Relaxed point defects in Mo3Te4 (R-3)

Each is one defect in a periodic cell, named by the atoms that it adds and removes. Nearby atoms may have rearranged, and its site needn't be the most stable one. Unless it was free, the lattice is the bulk crystal's, which may come from another functional.

One Mo vacancy (Mo23Te32), relaxed in r2SCAN:
55
Lattice="0 0 -11.9222 -10.3666 5.9852 -3.9741 0 11.9704 3.9741" pbc="T T T"
Te -6.572 5.928 -12.85
Mo -4.317 4.281 -12.79
Mo -9.682 10.597 -12.785
Mo -9.502 13.271 -12.775
Mo -8.853 5.894 -11.085
Te -3.208 6.254 -10.992
Te -8.69 8.606 -10.991
Te -8.452 15.294 -10.953
Te -5.177 3.018 -10.525
Te -5.252 8.984 -9.395
Te -0.002 0.055 -9.282
Te -1.744 3.315 -8.89
Te -7.175 5.744 -8.903
Te -1.412 8.895 -8.924
Te -7.046 12.326 -8.905
Mo -1.539 6.091 -8.817
Mo -9.55 7.259 -8.814
Mo -4.549 13.585 -8.831
Mo -6.745 15.094 -8.806
Mo -6.052 7.712 -7.111
Mo -3.66 8.872 -7.123
Mo -5.859 10.38 -7.121
Te -3.792 6.079 -7.011
Te -8.415 9.216 -7.015
Te -3.373 11.652 -7.049
Te -8.971 15.072 -6.975
Te -0.002 6.003 -6.549
Te -5.246 3.051 -5.394
Te -10.354 11.982 -5.402
Te -1.439 2.84 -4.975
Te -7.017 6.357 -4.932
Te -1.966 8.758 -4.93
Mo -4.298 10.288 -4.853
Te -6.556 11.918 -4.945
Mo -4.511 7.617 -4.848
Mo -6.724 9.131 -4.841
Mo -9.703 16.564 -4.788
Mo -3.675 2.871 -3.159
Mo -5.891 4.411 -3.119
Te -3.372 5.647 -3.055
Mo -0.88 10.737 -3.121
Mo -8.816 11.874 -3.134
Te -3.174 12.211 -3.083
Te -8.967 9.083 -3.043
Te -8.533 14.639 -3.016
Te -5.187 9.02 -2.583
Te -1.989 2.769 -0.975
Te -1.815 9.29 -0.973
Te -7.155 11.74 -0.95
Mo -1.549 12.093 -0.866
Mo -0.868 4.721 0.84
Mo -0.66 7.389 0.837
Te -3.826 12.068 0.901
Mo -6.103 13.72 0.851
Te -0.036 11.957 1.426

One Te vacancy (Mo24Te31), relaxed in r2SCAN:
55
Lattice="0 0 -11.9222 -10.3666 5.9852 -3.9741 0 11.9704 3.9741" pbc="T T T"
Mo -4.35 4.269 -12.799
Te -6.615 5.899 -12.826
Mo -9.673 10.568 -12.781
Mo -9.473 13.224 -12.78
Mo -8.846 5.845 -10.986
Te -3.197 6.22 -10.991
Te -8.515 8.588 -11.031
Te -8.445 15.23 -10.974
Te -10.365 11.967 -10.522
Te -5.153 8.985 -9.37
Te -1.801 3.292 -8.852
Te -7.155 5.699 -8.855
Te -1.375 8.866 -8.916
Te -7.027 12.292 -8.92
Mo -1.522 6.069 -8.825
Mo -9.482 7.257 -8.774
Mo -4.545 13.562 -8.806
Mo -6.744 15.064 -8.807
Mo -6.04 7.73 -7.112
Mo -3.63 8.887 -7.087
Mo -5.816 10.402 -7.117
Te -9.038 15.051 -7.057
Mo -0.639 1.387 -7.011
Te -3.788 6.091 -7.017
Te -8.373 9.257 -7.022
Te -3.321 11.669 -7
Te -5.187 14.963 -6.548
Te -5.205 3.016 -5.396
Te -1.358 2.925 -4.881
Te -6.991 6.347 -4.942
Mo -4.494 7.618 -4.85
Te -1.951 8.765 -4.878
Te -6.574 11.91 -4.946
Mo -6.716 9.125 -4.832
Mo -4.316 10.279 -4.833
Mo -9.707 16.554 -4.8
Mo -3.674 2.874 -3.138
Mo -5.881 4.383 -3.113
Mo -8.816 11.806 -3.143
Te -3.18 12.273 -3.083
Te -3.382 5.644 -3.043
Te -8.967 9.012 -3.026
Mo -0.882 10.723 -3.037
Te -8.53 14.593 -3.048
Te -5.181 8.981 -2.574
Te 0 0 -2.532
Te -0.009 5.955 -1.422
Te -2.001 2.743 -0.968
Te -7.132 11.709 -0.971
Te -1.854 9.332 -0.907
Mo -1.544 12.1 -0.826
Mo -0.652 7.351 0.836
Mo -6.1 13.702 0.831
Mo -0.855 4.685 0.861
Te -3.83 12.061 0.926
